Relaxed crystal structures

DyMoO4Br (P-1), relaxed in r2SCAN+rVV10:
{"group": "P-1", "cell": {"a": 6.807, "b": 7.133, "c": 10.833, "alpha": 104.57, "beta": 107.5, "gamma": 93.35}, "sites": [["Dy", "2i", 0.1107, 0.3438, 0.2336], ["Dy", "2i", 0.1457, 0.1259, 0.7335], ["Mo", "2i", 0.2318, 0.8104, 0.1321], ["Mo", "2i", 0.2757, 0.5993, 0.6272], ["O", "2i", 0.0992, 0.0141, 0.1756], ["O", "2i", 0.1199, 0.6474, 0.2028], ["O", "2i", 0.1557, 0.7977, 0.7025], ["O", "2i", 0.1695, 0.7247, 0.9574], ["O", "2i", 0.1672, 0.512, 0.4505], ["O", "2i", 0.226, 0.4181, 0.7023], ["O", "2i", 0.4565, 0.3396, 0.3324], ["O", "2i", 0.4989, 0.1312, 0.7934], ["Br", "2i", 0.2425, 0.013, 0.4818], ["Br", "2i", 0.3153, 0.2921, 0.0241]]}

WMoO6 (P-1), relaxed in r2SCAN+rVV10:
{"group": "P-1", "cell": {"a": 5.417, "b": 5.305, "c": 7.177, "alpha": 90.03, "beta": 92.27, "gamma": 90.01}, "sites": [["Mo", "2i", 0.2426, 0.324, 0.2406], ["W", "2i", 0.758, 0.8228, 0.2599], ["O", "2i", 0.0417, 0.9813, 0.2941], ["O", "2i", 0.5486, 0.0683, 0.2954], ["O", "2i", 0.9609, 0.481, 0.2058], ["O", "2i", 0.4527, 0.5666, 0.2064], ["O", "2i", 0.2525, 0.3343, 0.5035], ["O", "2i", 0.7458, 0.8298, 0.9963]]}

V2Mo2O11 (P1), relaxed in r2SCAN+rVV10:
{"group": "P1", "cell": {"a": 5.415, "b": 5.441, "c": 13.141, "alpha": 95.5, "beta": 95.65, "gamma": 94.55}, "sites": [["V", "1a", 0.1514, 0.0493, 0.4139], ["V", "1a", 0.8536, 0.9476, 0.5906], ["V", "1a", 0.3522, 0.4497, 0.5884], ["V", "1a", 0.6542, 0.5512, 0.4131], ["Mo", "1a", 0.0473, 0.1147, 0.1432], ["Mo", "1a", 0.9747, 0.8779, 0.8641], ["Mo", "1a", 0.4951, 0.3823, 0.8594], ["Mo", "1a", 0.5226, 0.6054, 0.1391], ["O", "1a", 0.0395, 0.0244, 0], ["O", "1a", 0.4909, 0.4583, 0.002], ["O", "1a", 0.0525, 0.0511, 0.2813], ["O", "1a", 0.9216, 0.9043, 0.7212], ["O", "1a", 0.143, 0.1443, 0.5637], ["O", "1a", 0.8669, 0.8574, 0.444], ["O", "1a", 0.1508, 0.6448, 0.5872], ["O", "1a", 0.8533, 0.3534, 0.4117], ["O", "1a", 0.152, 0.6318, 0.8666], ["O", "1a", 0.867, 0.3585, 0.1412], ["O", "1a", 0.2716, 0.128, 0.8461], ["O", "1a", 0.7467, 0.8479, 0.1257], ["O", "1a", 0.2545, 0.7526, 0.1381], ["O", "1a", 0.7661, 0.2411, 0.8581], ["O", "1a", 0.3536, 0.2587, 0.158], ["O", "1a", 0.6733, 0.7396, 0.8745], ["O", "1a", 0.3513, 0.8525, 0.4115], ["O", "1a", 0.6558, 0.1473, 0.5939], ["O", "1a", 0.3653, 0.3532, 0.4373], ["O", "1a", 0.6372, 0.6431, 0.5593], ["O", "1a", 0.4386, 0.45, 0.7212], ["O", "1a", 0.5981, 0.5962, 0.2812]]}

CrMoO6 (P-1), relaxed in r2SCAN+rVV10:
{"group": "P-1", "cell": {"a": 4.012, "b": 7.062, "c": 6.903, "alpha": 89.98, "beta": 103.9, "gamma": 89.95}, "sites": [["Mo", "2i", 0.1826, 0.1259, 0.2126], ["Cr", "2i", 0.1898, 0.624, 0.1947], ["O", "2i", 0.0528, 0.3809, 0.1249], ["O", "2i", 0.0562, 0.8683, 0.1297], ["O", "2i", 0.6007, 0.1255, 0.1864], ["O", "2i", 0.5699, 0.6239, 0.1715], ["O", "2i", 0.2306, 0.1339, 0.4602], ["O", "2i", 0.2146, 0.6176, 0.4232]]}

V2Mo2O11 (Pmmn), relaxed in r2SCAN+rVV10:
{"group": "Pmmn", "origin": 2, "cell": {"a": 25.384, "b": 3.604, "c": 4.016}, "sites": [["Mo", "4f", 0.0786, 0.25, 0.1901], ["V", "4f", 0.818, 0.25, 0.6115], ["O", "4f", 0.0133, 0.25, 0.2522], ["O", "4f", 0.0845, 0.25, 0.7629], ["O", "4f", 0.8993, 0.25, 0.7133], ["O", "4f", 0.1668, 0.25, 0.2938], ["O", "4f", 0.8195, 0.25, 0.217], ["O", "2b", 0.25, 0.75, 0.2989]]}

V2Mo2O11 (P21/m), relaxed in r2SCAN+rVV10:
{"group": "P2_1/m", "cell": {"a": 3.999, "b": 3.609, "c": 25.42, "beta": 91.58}, "sites": [["V", "2e", 0.1109, 0.25, 0.0462], ["V", "2e", 0.1245, 0.25, 0.1821], ["Mo", "2e", 0.9467, 0.75, 0.2855], ["Mo", "2e", 0.5802, 0.25, 0.4426], ["O", "2e", 0.0112, 0.75, 0.0313], ["O", "2e", 0.5064, 0.25, 0.0464], ["O", "2e", 0.0244, 0.25, 0.1141], ["O", "2e", 0.5212, 0.25, 0.1839], ["O", "2e", 0.0332, 0.75, 0.1971], ["O", "2e", 0.0378, 0.25, 0.2635], ["O", "2e", 0.5164, 0.75, 0.2794], ["O", "2e", 0.0191, 0.75, 0.3507], ["O", "2e", 0.5194, 0.25, 0.3773], ["O", "2e", 0.012, 0.25, 0.4505], ["O", "2e", 0.4931, 0.75, 0.4647]]}

V2Mo2O11 (P21/m), relaxed in r2SCAN:
{"group": "P2_1/m", "cell": {"a": 4.044, "b": 3.61, "c": 25.979, "beta": 91.46}, "sites": [["V", "2e", 0.1106, 0.25, 0.0453], ["V", "2e", 0.1224, 0.25, 0.1784], ["Mo", "2e", 0.9406, 0.75, 0.2798], ["Mo", "2e", 0.5829, 0.25, 0.4435], ["O", "2e", 0.011, 0.75, 0.0306], ["O", "2e", 0.5012, 0.25, 0.0457], ["O", "2e", 0.0224, 0.25, 0.1118], ["O", "2e", 0.5139, 0.25, 0.1799], ["O", "2e", 0.0306, 0.75, 0.1932], ["O", "2e", 0.033, 0.25, 0.2581], ["O", "2e", 0.5155, 0.75, 0.2745], ["O", "2e", 0.015, 0.75, 0.3435], ["O", "2e", 0.5199, 0.25, 0.3798], ["O", "2e", 0.0093, 0.25, 0.4507], ["O", "2e", 0.4944, 0.75, 0.4653]]}
